Computed properties of Rb2I3BrF2 (I4mm)

Rb2I3BrF2 was derived from CsI2F (P4/mmm; itself a constructed crystal) by replacing 25% of the I by Br in an ordered pattern, then replacing Cs by Rb.

Method
Structure relaxed by r2SCAN in our DFT code. Also run on that structure: the hybrid HSE06 (Quantum ESPRESSO). Relaxed separately: PBEsol (our DFT code).

Computing times, on virtual CPUs of a shared AMD EPYC server
Method | k-points | One run
r2SCAN (our DFT code) | 4×4×4 | 58 s on 1 CPU
r2SCAN (VASP) | 4×4×4 | not given
PBEsol (our DFT code) | 4×4×4 | 29 s on 1 CPU
r2SCAN+D3(BJ) (GPAW) | 4×4×4 | not given
HSE06 (Quantum ESPRESSO) | 2×2×2 | not given
HISS (our DFT code) | 3×3×3 | 92 s on 1 CPU
One run is the wall time to compute the 8-atom cell from scratch, at fixed geometry with those k-points, plus any analysis of its bands, orbitals and charges, which differs between methods. Semilocal runs correct the energies, forces and stresses of HISS (our DFT code) for a coarse k-mesh, and a single run's time leaves them out.

A machine-learned potential finds that this structure, once disturbed, distorts and gains at least 14 meV per atom. Spin-orbit coupling is left out of the properties listed below, though the crystal holds I. The formation energy's elemental references include the Br2 molecule and the I2 molecule.

Properties
Property | Method and value
Band gap (eV) | r2SCAN gives 1.36, HSE06 gives 2.01, PBEsol gives 0.94
Formation energy (eV/atom) | r2SCAN gives −1.559, PBEsol gives −1.472
Volume per atom (Å³) | r2SCAN gives 34.49, PBEsol gives 33.48
Harmonic-mean electron mass (m_e) | r2SCAN gives 0.401, PBEsol gives 0.343
Harmonic-mean hole mass (m_e) | r2SCAN gives 1.23, PBEsol gives 1.16
Highest TO phonon at Γ (cm⁻¹) | PBEsol gives 299

In r2SCAN the gap is indirect; the valence edge is mainly I p. The hybrid HISS in our DFT code disagrees on the band gap, giving 2.71 eV.

Stability
At 0 K, r2SCAN finds almost no stiffness against one strain.

Structure
The crystal is tetragonal (I4mm). Its primitive cell in POSCAR format:
Rb2I3BrF2
1.0
-4.1805 4.1805 0
-4.1805 -4.1805 0
4.1805 0 7.8937
F Br I Rb
2 1 3 2
Direct
0.9908 0.4908 0.9816
0.4819 0.9819 0.9639
0.1699 0.6699 0.3398
0.6669 0.1669 0.3337
0.3331 0.8331 0.6661
0.8416 0.3416 0.6832
0.0079 0.0079 0.0159
0.5079 0.5079 0.0159